Relaxed structures from a DFT study of these cases:
- Sn on In's site with added H near the interface of amorphous Al2O3 on bixbyite In2O3(001)
- Sn on In's site near the interface of amorphous Al2O3 on bixbyite In2O3(001)

They can include metastable forms and reference structures, such as a clean host or a free molecule. Learned potentials proposed many of the starting structures, and made any amorphous part.

A periodic cell (Al44HIn47O138Sn, charge +2), relaxed in r2SCAN:
231
Lattice="10.1571 0 0 0 10.1571 0 0 0 26.5713" pbc="T T T"
O 6.507 4.047 0.11
O 1.976 4.544 0.273
O 3.886 9.484 0.339
In 2.686 7.783 0.935
In 0.217 9.843 1.047
In 7.883 2.708 1.098
In 0.088 4.979 1.058
In 7.602 7.766 1.124
In 5.298 0.585 1.232
In 2.708 2.8 1.217
In 5.345 5.441 1.236
O 9.317 1.251 2.082
O 1.196 6.45 2.131
O 6.312 9.109 2.124
O 4.205 4.046 2.22
O 4.006 6.802 2.324
O 1.719 9.177 2.4
O 3.666 1.35 2.533
O 8.745 4.147 2.47
O 6.79 6.35 2.514
O 9.072 8.669 2.458
O 6.509 1.755 2.614
O 1.378 3.64 2.674
In 7.826 0.133 3.296
In 2.653 5.259 3.284
In 0.476 7.773 3.625
In 5.515 7.77 3.64
In 4.917 2.688 3.737
In 9.973 2.686 3.651
In 2.658 0.168 3.961
In 7.787 5.234 4.034
O 4.003 8.736 4.742
O 1.338 1.712 4.816
O 6.434 3.693 4.818
O 9.105 6.819 4.8
O 6.792 9.205 4.844
O 8.733 1.279 4.856
O 3.649 4.158 4.895
O 1.727 6.36 4.873
O 6.314 6.453 5.232
O 1.244 9.119 5.194
O 4.09 1.353 5.268
O 9.199 4.04 5.253
In 0.139 0.501 6.181
In 2.67 2.727 6.181
In 7.766 2.703 6.194
In 5.209 4.911 6.205
In 0.151 5.596 6.19
In 2.664 7.789 6.177
In 7.754 7.791 6.177
In 5.226 9.977 6.162
O 6.326 1.365 7.168
O 1.249 4.063 7.204
O 4.09 6.445 7.197
O 9.184 9.129 7.17
O 3.638 9.213 7.519
O 1.697 1.304 7.555
O 9.094 1.736 7.632
O 6.78 4.128 7.551
O 8.725 6.374 7.571
O 1.334 6.833 7.638
O 6.417 8.754 7.611
O 3.996 3.681 7.666
In 7.745 0.172 8.364
In 2.662 5.261 8.401
In 0.476 2.712 8.713
In 5.548 2.705 8.722
In 4.873 7.797 8.686
In 9.95 7.792 8.73
In 2.674 0.2 9.036
In 7.743 5.253 9.062
O 6.768 1.273 9.928
O 3.992 1.76 9.914
O 9.073 3.65 9.866
O 6.391 6.821 9.861
O 1.335 8.772 9.886
O 8.707 9.21 9.921
O 1.684 4.168 9.987
O 3.598 6.414 9.973
O 4.131 9.195 10.244
O 1.227 1.379 10.331
O 6.334 4.066 10.294
O 9.215 6.45 10.378
In 7.723 2.701 11.245
In 0.071 4.815 11.246
In 5.201 5.588 11.242
In 2.784 7.951 11.236
In 5.183 0.552 11.282
In 2.649 2.692 11.312
In 7.696 7.809 11.251
In 0.087 10.019 11.252
O 4.102 4.043 12.188
O 6.22 9.11 12.232
O 9.138 1.406 12.351
O 6.375 1.813 12.628
O 6.78 6.342 12.645
O 9.012 8.843 12.619
O 1.64 9.091 12.636
O 1.316 3.652 12.721
O 8.627 4.162 12.673
O 3.934 6.865 12.676
O 3.563 1.278 12.806
O 0.758 6.141 12.956
In 7.603 0.16 13.422
In 2.775 5.243 13.464
H 0.385 5.539 13.632
In 4.859 2.681 13.848
In 9.956 2.71 13.896
In 5.46 7.779 13.922
In 0.233 7.956 13.887
Sn 7.799 5.324 14.148
In 2.517 0.085 14.282
O 8.755 6.988 14.842
O 3.819 4.157 14.855
O 6.921 8.991 14.892
O 4.129 9.054 14.97
O 1.027 1.485 15.078
O 6.789 3.597 15.07
O 8.651 1.16 15.184
O 5.76 1.265 15.204
O 9.391 4.363 15.18
O 6.132 6.069 15.203
O 2.336 6.298 15.341
O 1.034 9.062 15.399
Al 7.217 1.991 15.794
Al 7.917 8.112 15.987
Al 4.746 0.13 16.094
Al 10.092 0.231 16.11
O 3.303 1.152 16.225
Al 6.064 4.708 16.314
Al 3.085 4.867 16.346
O 1.563 3.876 16.373
Al 1.897 2.104 16.727
Al 0.024 4.766 16.722
Al 1.757 7.154 16.81
O 9.101 9.069 16.912
O 4.662 4.074 17.149
O 0.114 6.492 17.134
O 7.513 4.852 17.394
O 7.005 7.551 17.35
O 0.613 1.095 17.54
O 7.272 2.063 17.539
O 5.571 9.876 17.565
O 2.84 6.002 17.748
O 1.476 8.463 18.006
O 9.767 3.908 18.292
O 2.448 2.808 18.437
Al 7.591 6.3 18.425
Al 9.863 8.162 18.358
Al 8.009 3.415 18.466
Al 4.175 3.192 18.604
Al 5.834 8.275 18.601
Al 6.487 0.801 18.715
O 4.122 7.978 18.966
Al 0.757 0.728 19.291
O 4.991 1.78 19.363
Al 1.106 3.609 19.367
O 6.205 6.583 19.41
O 8.916 6.958 19.427
Al 2.593 8.712 19.373
Al 3.353 6.193 19.484
O 6.819 9.399 19.589
O 9.744 9.549 19.589
O 6.919 3.917 19.72
O 4.292 4.542 19.704
O 2.451 0.272 19.75
O 7.713 1.464 19.981
O 0.309 2.218 20.178
O 1.876 4.891 20.277
O 2.098 7.33 20.324
Al 5.955 5.321 20.627
Al 8.238 9.846 20.656
Al 3.951 1.004 20.786
Al 6.524 2.57 20.931
O 4.304 6.277 21.224
Al 8.589 6.795 21.263
O 3.125 2.472 21.521
Al 3.731 4.22 21.472
Al 9.322 2.288 21.613
O 5.57 1.223 21.724
O 7.334 5.684 21.732
Al 1.67 6.17 21.676
O 5.484 3.943 21.813
O 7.914 8.383 21.787
O 3.745 9.505 21.763
O 9.187 0.548 21.999
O 10.062 6.122 22.015
O 7.8 2.959 22.096
Al 4.006 7.733 22.213
O 0.19 3.41 22.534
O 2.536 4.679 22.719
Al 1.863 2.862 22.847
O 1.498 0.983 22.933
O 2.418 7.361 22.874
Al 6.961 4.232 23.104
Al 2.94 0.006 23.2
Al 6.965 8.3 23.343
Al 0.015 0.079 23.397
Al 9.963 4.97 23.425
Al 5.749 1.187 23.479
O 5.24 7.756 23.491
O 0.122 8.576 23.944
O 6.925 10.029 23.971
O 4.121 0.934 24.108
O 6.188 2.734 24.159
O 8.442 4.666 24.183
O 6.136 5.403 24.161
O 7.969 7.372 24.428
Al 1.769 7.72 24.549
O 1.7 3.148 24.621
O 0.873 5.881 24.565
O 2.504 9.368 24.656
O 9.507 1.069 24.769
Al 4.85 6.376 24.89
Al 2.354 4.884 25.157
O 4.136 4.603 25.324
Al 7.497 5.797 25.27
Al 7.942 0.366 25.37
O 3.153 6.826 25.446
Al 9.46 7.78 25.389
Al 0.486 2.258 25.572
Al 5.292 3.28 25.573
Al 3.243 0.487 25.746
O 6.039 6.752 26.285
O 0.89 8.082 26.317
O 8.624 9.159 26.299
O 4.237 2.02 26.424
O 1.605 1.177 26.53
O 6.955 1.187 26.508
O 8.804 6.35 26.541
O 9.609 3.236 26.552

A periodic cell (Al44HIn47O138Sn, charge +1, net moment 1 μB), relaxed in r2SCAN:
231
Lattice="10.1571 0 0 0 10.1571 0 0 0 26.5713" pbc="T T T"
O 6.514 4.064 0.087
O 1.975 4.518 0.274
O 3.894 9.483 0.328
In 2.689 7.786 0.948
In 7.889 2.712 1.103
In 0.097 4.97 1.088
In 7.619 7.768 1.139
In 0.224 9.845 1.058
In 5.304 0.583 1.236
In 2.72 2.791 1.239
In 5.368 5.447 1.259
O 9.325 1.258 2.073
O 1.215 6.454 2.126
O 6.323 9.11 2.119
O 4.22 4.04 2.214
O 4.021 6.803 2.323
O 1.734 9.184 2.394
O 3.679 1.345 2.532
O 8.748 4.147 2.468
O 6.811 6.353 2.515
O 9.089 8.675 2.454
O 6.519 1.758 2.604
O 1.38 3.649 2.673
In 7.838 0.137 3.311
In 2.672 5.259 3.304
In 0.493 7.775 3.64
In 9.987 2.685 3.671
In 5.53 7.774 3.658
In 4.934 2.687 3.753
In 2.675 0.165 3.979
In 7.805 5.237 4.052
O 4.013 8.736 4.744
O 1.36 1.714 4.815
O 6.455 3.692 4.818
O 9.119 6.822 4.79
O 6.802 9.206 4.841
O 8.753 1.281 4.856
O 3.67 4.153 4.893
O 1.742 6.366 4.869
O 9.221 4.042 5.248
O 6.329 6.452 5.226
O 1.261 9.12 5.195
O 4.11 1.348 5.264
In 0.165 0.507 6.204
In 2.694 2.719 6.204
In 7.788 2.707 6.212
In 5.231 4.913 6.224
In 0.172 5.597 6.204
In 2.684 7.788 6.198
In 7.768 7.792 6.19
In 5.24 9.976 6.188
O 6.346 1.371 7.172
O 1.276 4.062 7.201
O 4.113 6.45 7.194
O 9.195 9.134 7.165
O 8.746 6.373 7.546
O 3.657 9.215 7.53
O 1.724 1.296 7.566
O 9.119 1.747 7.637
O 6.807 4.132 7.555
O 1.357 6.829 7.642
O 6.427 8.755 7.617
O 4.03 3.672 7.663
In 7.762 0.179 8.375
In 2.696 5.253 8.416
In 0.504 2.72 8.736
In 5.575 2.708 8.747
In 4.878 7.802 8.725
In 9.966 7.801 8.73
In 2.69 0.177 9.07
In 7.785 5.255 9.067
O 6.795 1.279 9.943
O 4.024 1.74 9.926
O 9.131 3.677 9.899
O 6.424 6.833 9.853
O 1.335 8.782 9.879
O 8.729 9.237 9.923
O 1.735 4.142 9.988
O 3.652 6.381 9.971
O 1.253 1.386 10.336
O 6.383 4.068 10.304
O 9.195 6.459 10.331
O 4.103 9.158 10.306
In 5.267 5.607 11.242
In 7.737 7.819 11.234
In 5.205 0.534 11.297
In 2.676 2.673 11.314
In 7.778 2.71 11.255
In 0.155 4.908 11.264
In 2.696 7.84 11.261
In 0.117 10.035 11.254
O 4.172 4.018 12.173
O 6.279 9.12 12.241
O 1.258 6.449 12.302
O 9.185 1.41 12.38
O 6.43 1.815 12.648
O 9.075 8.816 12.621
O 8.72 4.174 12.7
O 6.859 6.345 12.652
O 4.057 6.88 12.693
O 1.684 9.223 12.652
O 1.354 3.665 12.758
O 3.614 1.324 12.861
In 2.777 5.252 13.265
In 7.674 0.145 13.411
In 0.392 7.819 13.708
In 4.915 2.748 13.835
In 10.004 2.716 13.907
In 5.531 7.788 13.899
Sn 7.887 5.335 14.14
In 2.568 0.079 14.273
O 3.833 4.38 14.828
O 8.89 6.98 14.809
O 6.975 8.978 14.901
H 0.951 5.7 15.01
O 4.135 9.003 15.018
O 1.044 1.399 15.107
O 6.797 3.574 15.077
O 1.73 6.285 15.067
O 8.676 1.126 15.218
O 5.745 1.264 15.217
O 6.259 6.09 15.243
O 9.411 4.326 15.268
O 1.093 8.873 15.466
Al 7.226 1.956 15.786
Al 7.981 8.059 15.956
Al 4.756 0.112 16.099
Al 10.119 0.158 16.111
O 3.32 1.14 16.28
Al 6.097 4.699 16.298
O 1.564 3.856 16.412
Al 3.12 4.746 16.39
Al 1.885 2.045 16.746
Al 1.57 7.338 16.667
Al 10.138 4.725 16.827
O 9.122 9.036 16.934
O 4.675 4.017 17.134
O 0.065 6.466 17.21
O 7.525 4.818 17.422
O 7.064 7.551 17.359
O 7.255 2.031 17.542
O 2.84 6.14 17.471
O 0.606 1.052 17.56
O 5.573 9.85 17.575
O 1.42 8.478 18.053
O 2.452 2.778 18.443
O 9.743 3.843 18.351
Al 7.606 6.283 18.427
Al 9.822 8.148 18.416
Al 7.977 3.367 18.489
Al 4.184 3.146 18.602
Al 5.845 8.254 18.58
Al 6.488 0.776 18.714
O 4.116 7.94 18.923
Al 0.748 0.679 19.305
O 4.992 1.753 19.375
Al 1.099 3.552 19.382
Al 3.296 6.191 19.365
O 6.203 6.569 19.388
Al 2.605 8.707 19.351
O 8.898 6.942 19.473
O 4.248 4.556 19.639
O 6.802 9.384 19.608
O 9.713 9.533 19.634
O 6.872 3.896 19.716
O 2.457 0.257 19.752
O 7.708 1.463 19.985
O 0.321 2.166 20.203
O 1.834 4.934 20.15
O 2.109 7.327 20.298
Al 5.94 5.326 20.615
Al 8.212 9.832 20.684
Al 3.946 0.99 20.792
Al 6.5 2.562 20.934
O 4.301 6.253 21.211
Al 8.574 6.785 21.289
Al 3.728 4.241 21.432
O 3.116 2.481 21.485
Al 9.3 2.269 21.612
Al 1.661 6.167 21.638
O 5.562 1.213 21.734
O 7.318 5.667 21.727
O 5.459 3.938 21.788
O 7.891 8.37 21.808
O 3.747 9.491 21.758
O 9.158 0.538 22.023
O 10.059 6.113 22.011
O 7.783 2.957 22.088
Al 4.001 7.709 22.201
O 0.171 3.399 22.513
O 2.481 4.682 22.615
Al 1.85 2.86 22.814
O 1.499 0.973 22.914
O 2.406 7.356 22.856
Al 6.96 4.235 23.099
Al 2.937 10.145 23.197
Al 0.016 0.075 23.404
Al 9.973 4.958 23.423
Al 6.95 8.295 23.366
Al 5.744 1.184 23.488
O 5.226 7.748 23.489
O 0.116 8.57 23.94
O 6.917 10.026 23.983
O 4.111 0.93 24.099
O 6.181 2.738 24.147
O 8.444 4.666 24.172
O 6.138 5.403 24.154
O 7.963 7.365 24.435
Al 1.765 7.709 24.547
O 1.69 3.165 24.587
O 0.882 5.872 24.558
O 2.499 9.36 24.653
O 9.514 1.073 24.768
Al 4.845 6.362 24.891
Al 2.347 4.889 25.18
O 4.123 4.589 25.27
Al 7.493 5.782 25.284
Al 7.947 0.371 25.375
O 3.148 6.812 25.443
Al 9.456 7.778 25.396
Al 0.495 2.271 25.57
Al 5.289 3.283 25.567
Al 3.243 0.488 25.745
O 6.031 6.744 26.28
O 0.892 8.076 26.308
O 8.626 9.162 26.296
O 4.241 2.022 26.415
O 1.614 1.184 26.514
O 6.955 1.203 26.497
O 9.61 3.247 26.541
O 8.806 6.348 26.542

A periodic cell (Al44HIn47O138Sn, charge +1, net moment 1 μB), relaxed in r2SCAN:
231
Lattice="10.1571 0 0 0 10.1571 0 0 0 26.5713" pbc="T T T"
O 6.509 4.05 0.098
O 1.969 4.527 0.263
O 3.885 9.478 0.33
In 2.679 7.78 0.943
In 7.879 2.704 1.105
In 0.089 4.967 1.076
In 7.606 7.762 1.132
In 0.214 9.841 1.056
In 5.293 0.579 1.237
In 2.709 2.795 1.226
In 5.351 5.439 1.245
O 9.313 1.25 2.077
O 1.2 6.449 2.125
O 6.311 9.104 2.118
O 4.207 4.038 2.215
O 4.007 6.797 2.317
O 1.719 9.176 2.395
O 3.662 1.343 2.529
O 8.738 4.143 2.467
O 6.793 6.347 2.51
O 9.074 8.669 2.453
O 6.504 1.751 2.608
O 1.368 3.642 2.666
In 7.823 0.129 3.309
In 2.655 5.253 3.297
In 0.474 7.767 3.635
In 5.512 7.767 3.649
In 4.913 2.681 3.75
In 9.971 2.682 3.665
In 2.656 0.162 3.973
In 7.783 5.23 4.043
O 3.994 8.729 4.739
O 1.338 1.707 4.815
O 6.433 3.687 4.817
O 9.098 6.815 4.789
O 6.783 9.199 4.839
O 8.734 1.275 4.858
O 3.646 4.145 4.892
O 1.722 6.357 4.865
O 9.197 4.034 5.245
O 6.307 6.444 5.222
O 1.239 9.115 5.192
O 4.086 1.342 5.265
In 0.141 0.499 6.202
In 2.668 2.711 6.202
In 7.765 2.7 6.208
In 5.206 4.907 6.219
In 0.147 5.588 6.197
In 2.661 7.781 6.189
In 7.743 7.783 6.186
In 5.216 9.968 6.181
O 6.321 1.363 7.167
O 1.243 4.05 7.201
O 4.085 6.442 7.188
O 9.171 9.126 7.163
O 8.718 6.361 7.547
O 3.629 9.21 7.526
O 1.694 1.289 7.569
O 9.09 1.74 7.642
O 6.78 4.122 7.556
O 1.328 6.821 7.631
O 6.401 8.748 7.613
O 4.001 3.668 7.659
In 7.735 0.169 8.371
In 2.661 5.244 8.405
In 0.473 2.708 8.745
In 5.543 2.696 8.738
In 4.846 7.797 8.717
In 9.938 7.784 8.723
In 2.66 0.168 9.07
In 7.751 5.247 9.07
O 6.386 6.822 9.845
O 6.759 1.265 9.938
O 3.992 1.736 9.918
O 9.098 3.668 9.921
O 1.31 8.755 9.873
O 8.703 9.22 9.918
O 1.695 4.137 9.985
O 3.604 6.381 9.955
O 1.226 1.368 10.347
O 6.344 4.06 10.303
O 9.167 6.442 10.338
O 4.07 9.146 10.303
In 7.731 2.699 11.244
In 5.197 5.595 11.223
In 7.707 7.814 11.222
In 5.166 0.525 11.289
In 2.647 2.681 11.311
In 0.132 4.897 11.279
In 2.666 7.824 11.27
In 0.103 9.983 11.252
O 4.106 4.029 12.165
O 6.25 9.116 12.233
O 9.131 1.358 12.322
O 1.222 6.421 12.352
O 6.4 1.812 12.65
O 6.798 6.349 12.609
O 9.062 8.769 12.639
O 4.031 6.877 12.681
O 1.66 9.194 12.655
O 3.589 1.294 12.836
O 1.308 3.65 12.772
O 8.701 4.138 12.769
In 7.648 0.121 13.399
In 2.741 5.273 13.364
In 9.997 2.577 13.831
In 4.867 2.719 13.821
In 0.386 7.766 13.759
In 5.479 7.804 13.898
Sn 7.762 5.359 14.082
In 2.561 0.055 14.27
O 3.837 4.258 14.813
H 0.108 4.9 14.786
O 8.846 6.919 14.826
O 6.973 8.964 14.89
O 4.152 9.041 15.023
O 1.065 1.396 15.103
O 6.912 3.617 15.113
O 8.698 1.153 15.183
O 5.766 1.3 15.223
O 6.174 6.081 15.221
O 2.071 6.239 15.241
O 9.577 4.402 15.269
O 1.098 8.871 15.443
Al 7.253 1.973 15.787
Al 7.982 8.066 15.96
Al 4.771 0.146 16.108
Al 10.154 0.155 16.116
O 3.334 1.152 16.287
Al 6.115 4.71 16.324
Al 3.074 4.92 16.285
O 1.612 3.863 16.468
Al 1.687 7.327 16.652
Al 1.926 2.076 16.774
Al 0.132 4.8 16.925
O 9.133 9.043 16.917
O 4.682 4.081 17.121
O 0.12 6.533 17.228
O 7.059 7.547 17.349
O 7.576 4.839 17.415
O 7.31 2.052 17.54
O 0.623 1.072 17.552
O 2.868 6.128 17.616
O 5.61 9.877 17.568
O 1.476 8.52 18.016
O 9.797 3.888 18.388
Al 7.616 6.295 18.434
Al 9.883 8.131 18.386
O 2.478 2.76 18.49
Al 8.024 3.391 18.498
Al 4.2 3.194 18.573
Al 5.869 8.28 18.584
Al 6.517 0.803 18.714
O 4.153 7.993 18.964
Al 0.769 0.682 19.296
O 5.022 1.794 19.365
Al 1.149 3.538 19.438
Al 3.371 6.221 19.398
O 6.215 6.584 19.395
Al 2.616 8.714 19.355
O 8.918 6.947 19.463
O 6.836 9.405 19.597
O 9.745 9.524 19.616
O 6.91 3.919 19.716
O 4.291 4.569 19.654
O 2.472 0.264 19.759
O 7.737 1.483 19.984
O 0.327 2.156 20.208
O 1.896 4.881 20.261
O 2.106 7.316 20.28
Al 5.948 5.328 20.616
Al 8.245 9.83 20.672
Al 3.953 1.009 20.778
Al 6.504 2.575 20.923
O 4.305 6.278 21.207
Al 8.586 6.786 21.28
Al 3.71 4.245 21.429
O 3.115 2.482 21.496
Al 9.301 2.269 21.61
O 5.567 1.222 21.723
O 7.326 5.676 21.73
Al 1.678 6.173 21.651
O 5.461 3.946 21.789
O 7.907 8.373 21.798
O 3.755 9.502 21.762
O 9.168 0.537 22.02
O 10.07 6.116 22.006
O 7.785 2.957 22.091
Al 4.011 7.729 22.205
O 0.182 3.405 22.508
O 2.524 4.684 22.695
Al 1.859 2.863 22.832
O 1.499 0.978 22.923
O 2.412 7.368 22.851
Al 6.956 4.234 23.096
Al 2.94 -0.001 23.193
Al 0.018 0.076 23.404
Al 9.971 4.962 23.418
Al 6.96 8.297 23.354
Al 5.746 1.187 23.478
O 5.237 7.75 23.489
O 0.118 8.571 23.94
O 6.919 10.027 23.974
O 4.116 0.934 24.101
O 6.18 2.737 24.149
O 8.444 4.665 24.17
O 6.136 5.401 24.155
O 7.967 7.365 24.429
Al 1.766 7.713 24.541
O 1.683 3.156 24.602
O 0.874 5.881 24.556
O 2.502 9.363 24.648
O 9.508 1.069 24.769
Al 4.847 6.363 24.89
Al 2.351 4.887 25.157
O 4.131 4.593 25.306
Al 7.495 5.786 25.274
Al 7.941 0.366 25.372
O 3.148 6.814 25.431
Al 9.459 7.773 25.392
Al 0.485 2.263 25.574
Al 5.29 3.275 25.571
Al 3.24 0.485 25.743
O 6.034 6.743 26.28
O 0.892 8.078 26.308
O 8.623 9.156 26.294
O 4.235 2.016 26.418
O 1.606 1.177 26.519
O 6.948 1.192 26.5
O 9.601 3.237 26.547
O 8.803 6.345 26.539

A periodic cell (Al44HIn47O138Sn), relaxed in r2SCAN:
231
Lattice="10.1571 0 0 0 10.1571 0 0 0 26.5713" pbc="T T T"
O 6.509 4.073 0.058
O 1.965 4.504 0.265
O 3.889 9.475 0.306
In 2.681 7.782 0.938
In 0.214 9.841 1.044
In 7.881 2.713 1.087
In 0.091 4.967 1.084
In 7.613 7.767 1.134
In 5.292 0.581 1.225
In 2.712 2.783 1.234
In 5.357 5.452 1.247
O 9.318 1.26 2.047
O 1.21 6.457 2.105
O 6.316 9.112 2.099
O 4.215 4.037 2.188
O 4.015 6.804 2.309
O 8.738 4.149 2.446
O 9.085 8.678 2.435
O 1.73 9.185 2.369
O 3.675 1.345 2.512
O 6.804 6.353 2.493
O 6.513 1.763 2.582
O 1.372 3.656 2.657
In 7.835 0.145 3.297
In 2.668 5.263 3.294
In 0.492 7.781 3.625
In 5.525 7.78 3.647
In 4.935 2.697 3.739
In 9.982 2.689 3.657
In 2.671 0.173 3.963
In 7.804 5.247 4.035
O 4.009 8.752 4.716
O 8.754 1.291 4.835
O 1.363 1.724 4.792
O 6.458 3.705 4.794
O 1.74 6.378 4.847
O 9.116 6.831 4.765
O 6.801 9.215 4.814
O 3.673 4.163 4.868
O 4.108 1.363 5.238
O 9.226 4.055 5.22
O 6.333 6.464 5.202
O 1.256 9.133 5.169
In 0.172 0.523 6.192
In 2.698 2.731 6.189
In 7.795 2.728 6.195
In 5.235 4.929 6.207
In 0.172 5.608 6.188
In 2.683 7.806 6.177
In 7.773 7.805 6.172
In 5.242 9.999 6.165
O 6.349 1.397 7.138
O 9.203 9.147 7.139
O 1.278 4.073 7.177
O 4.112 6.471 7.155
O 1.729 1.314 7.547
O 6.82 4.158 7.532
O 8.754 6.388 7.526
O 3.657 9.242 7.497
O 9.13 1.771 7.613
O 4.038 3.694 7.636
O 1.36 6.845 7.615
O 6.434 8.783 7.579
In 7.771 0.202 8.336
In 2.694 5.267 8.385
In 0.516 2.738 8.732
In 5.593 2.737 8.727
In 4.883 7.83 8.681
In 9.974 7.811 8.713
In 2.703 0.206 9.056
In 7.799 5.275 9.06
O 6.428 6.861 9.794
O 1.343 8.8 9.85
O 6.825 1.304 9.9
O 4.042 1.774 9.895
O 9.155 3.704 9.899
O 3.654 6.407 9.918
O 8.737 9.265 9.89
O 1.737 4.175 9.973
O 1.275 1.411 10.335
O 6.402 4.09 10.292
O 9.206 6.479 10.33
O 4.117 9.178 10.271
In 5.237 0.556 11.245
In 7.824 2.718 11.231
In 5.235 5.638 11.179
In 2.705 7.835 11.215
In 7.725 7.869 11.183
In 0.118 10.043 11.223
In 2.709 2.738 11.291
In 0.173 4.93 11.293
O 4.17 4.094 12.161
O 6.281 9.16 12.239
O 1.319 6.446 12.3
O 9.234 1.399 12.403
O 6.805 6.401 12.522
O 6.475 1.826 12.579
O 9.082 8.79 12.601
O 1.676 9.204 12.603
O 8.75 4.142 12.75
O 4.059 6.967 12.684
O 3.67 1.359 12.8
O 1.397 3.686 12.784
In 7.698 0.157 13.423
In 2.811 5.323 13.392
In 0.401 7.779 13.663
In 4.997 2.786 13.765
In 10.142 2.639 13.896
In 5.483 7.885 13.913
Sn 7.646 5.331 13.957
In 2.623 0.054 14.1
O 9.181 6.439 14.569
O 3.923 4.274 14.838
O 7.112 8.845 14.807
O 6.743 3.742 14.965
O 6.113 6.184 15.134
O 4.228 9.375 15.08
O 1.27 1.28 15.178
O 6.038 1.445 15.177
O 8.746 0.891 15.26
O 2.291 6.295 15.275
O 0.965 8.728 15.488
O 9.15 3.457 15.621
H 9.453 6.408 15.571
Al 7.618 2.255 15.739
Al 0.025 0.061 16.123
Al 4.903 0.495 16.108
Al 5.925 4.798 16.196
O 1.596 3.785 16.321
Al 3.043 4.916 16.286
Al 7.39 9.006 16.475
Al 1.517 7.177 16.648
Al 10.14 4.451 16.7
O 3.685 1.586 16.804
Al 1.948 2.043 16.806
O 10.121 6.218 16.83
O 9.021 9.153 17.121
O 4.6 4.204 17.183
O 7.396 4.908 17.345
O 6.09 10.017 17.269
O 6.885 7.631 17.388
O 7.362 2.139 17.527
O 0.686 0.962 17.57
O 2.692 6.038 17.705
O 1.29 8.307 18.084
Al 7.576 6.351 18.319
Al 4.07 2.977 18.393
Al 7.918 3.538 18.413
O 9.683 3.899 18.365
O 2.278 2.787 18.523
Al 9.737 8.327 18.539
Al 6.6 0.873 18.695
O 4.166 8.401 18.749
Al 5.838 8.198 18.759
Al 0.773 0.74 19.347
O 5.005 1.681 19.316
Al 2.579 8.657 19.285
Al 0.964 3.577 19.407
Al 3.069 5.859 19.438
O 6.218 6.557 19.42
O 8.877 6.983 19.403
O 6.808 9.428 19.585
O 6.853 3.901 19.721
O 4.099 4.326 19.672
O 2.414 0.203 19.777
O 9.722 9.612 19.758
O 7.716 1.449 20.046
O 0.265 2.182 20.249
O 1.632 4.961 20.189
O 2.263 7.291 20.339
Al 5.932 5.297 20.625
Al 3.97 0.906 20.746
Al 8.168 9.878 20.748
Al 6.507 2.551 20.932
O 4.331 6.179 21.157
Al 8.544 6.781 21.264
O 3.131 2.355 21.548
Al 3.768 4.066 21.458
O 5.579 1.181 21.718
Al 9.272 2.258 21.65
O 7.313 5.656 21.728
Al 1.64 6.134 21.682
O 5.484 3.897 21.808
O 7.847 8.362 21.788
O 3.758 9.457 21.76
O 10.025 6.124 22.014
O 9.102 0.543 22.101
O 7.772 2.962 22.103
Al 3.965 7.655 22.123
O 0.153 3.386 22.549
O 2.494 4.613 22.563
Al 1.831 2.813 22.821
O 1.467 0.94 22.92
O 2.402 7.304 22.867
Al 6.945 4.216 23.111
Al 2.933 10.134 23.173
Al 0.002 0.052 23.431
Al 9.93 4.948 23.424
O 5.191 7.706 23.441
Al 6.909 8.267 23.358
Al 5.728 1.163 23.477
O 0.1 8.537 23.928
O 6.886 9.998 23.985
O 4.1 0.913 24.092
O 6.167 2.715 24.145
O 6.117 5.388 24.145
O 8.417 4.651 24.187
O 7.938 7.346 24.42
O 0.884 5.829 24.528
O 1.701 3.128 24.59
Al 1.756 7.695 24.55
O 2.483 9.348 24.632
O 9.504 1.051 24.793
Al 4.819 6.353 24.864
O 4.103 4.574 25.236
Al 2.333 4.857 25.173
Al 7.459 5.767 25.292
Al 7.923 0.356 25.37
O 3.133 6.801 25.446
Al 9.429 7.765 25.385
Al 0.489 2.256 25.574
Al 5.274 3.276 25.556
Al 3.232 0.478 25.728
O 6.005 6.74 26.256
O 0.874 8.055 26.287
O 8.605 9.147 26.282
O 4.229 2.018 26.4
O 1.607 1.167 26.509
O 6.94 1.203 26.484
O 9.604 3.249 26.524
O 8.789 6.34 26.529
